Relaxed surfaces of AlB (R-3m)

Miller indices refer to the conventional cell with roughly a = 3.0 Å, c = 16.9 Å. A slab's termination, or an adsorbate's site, needn't be the most stable one. Unless it was free, the lattice is the bulk crystal's, which may come from another functional.

A (0001) slab (6 Al and 6 B atoms), relaxed in r2SCAN:
12
Lattice="2.9877 0 0 -1.4938 2.5874 0 0 0 28.1447" pbc="T T F"
Al 0 0 6.92
B 1.494 0.862 8.697
B 0 1.725 8.678
Al 0 0 10.283
Al 0 1.725 12.43
B 1.494 0.862 14.036
B 0 0 14.109
Al 0 1.725 15.715
Al 1.494 0.862 17.862
B 0 0 19.448
B 0 1.725 19.467
Al 1.494 0.862 21.225

A (0 1 -1 11) slab (16 Al and 16 B atoms), relaxed in r2SCAN:
32
Lattice="2.9877 0 0 1.4938 10.9455 0 0 0 24.529" pbc="T T F"
Al 2.987 7.53 7.115
B 2.986 9.794 7.884
Al 1.493 5.152 8.182
B 1.492 9.04 8.155
Al 2.986 0.338 8.395
B 1.492 7.49 8.977
Al 2.985 2.921 9.298
B 2.986 6.734 9.367
Al 2.987 9.016 9.985
B 2.986 5.186 10.119
B 1.493 4.427 10.519
Al 1.494 0.666 10.838
Al 1.493 6.708 11.159
B 1.493 2.894 11.315
B 2.987 2.184 11.814
Al 1.495 9.394 12.208
Al 2.986 4.43 12.321
B 2.988 0.694 12.715
B 2.988 10.93 13.214
Al 2.988 7.116 13.37
Al 1.494 2.212 13.691
B 2.989 9.396 14.01
B 1.495 8.638 14.41
Al 1.495 4.808 14.544
B 1.495 7.089 15.162
Al 1.496 10.902 15.231
B 2.989 6.334 15.552
Al 2.989 2.54 16.134
Al 2.989 8.672 16.347
B 2.989 4.783 16.374
B 1.495 4.029 16.645
Al 1.495 6.294 17.414

A (1 0 -1 10) slab (16 Al and 16 B atoms), relaxed in r2SCAN:
32
Lattice="2.9877 0 0 0 10.207 0 0 0 25.0171" pbc="T T F"
Al 0 0.728 7.085
B 0 8.635 7.739
B 1.494 9.382 8.011
Al 1.494 3.002 8.244
Al 1.494 7.147 8.258
B 1.494 0.639 8.982
B 0 1.41 9.351
Al 0 5.134 9.522
Al 0 9.272 9.873
B 0 2.865 10.269
B 1.494 3.647 10.638
Al 1.494 7.345 11.098
Al 1.494 1.299 11.173
B 1.494 5.09 11.588
B 0 5.844 12.021
Al 0 3.542 12.474
Al 0 9.576 12.543
B 0 7.274 12.997
B 1.494 8.028 13.43
Al 1.494 1.611 13.844
Al 1.494 5.773 13.919
B 1.494 9.471 14.379
B 0 0.046 14.748
Al 0 3.845 15.144
Al 0 7.984 15.495
B 0 1.501 15.666
B 1.494 2.272 16.035
Al 1.494 5.971 16.759
Al 1.494 10.116 16.773
B 1.494 3.736 17.006
B 0 4.483 17.279
Al 0 2.183 17.932
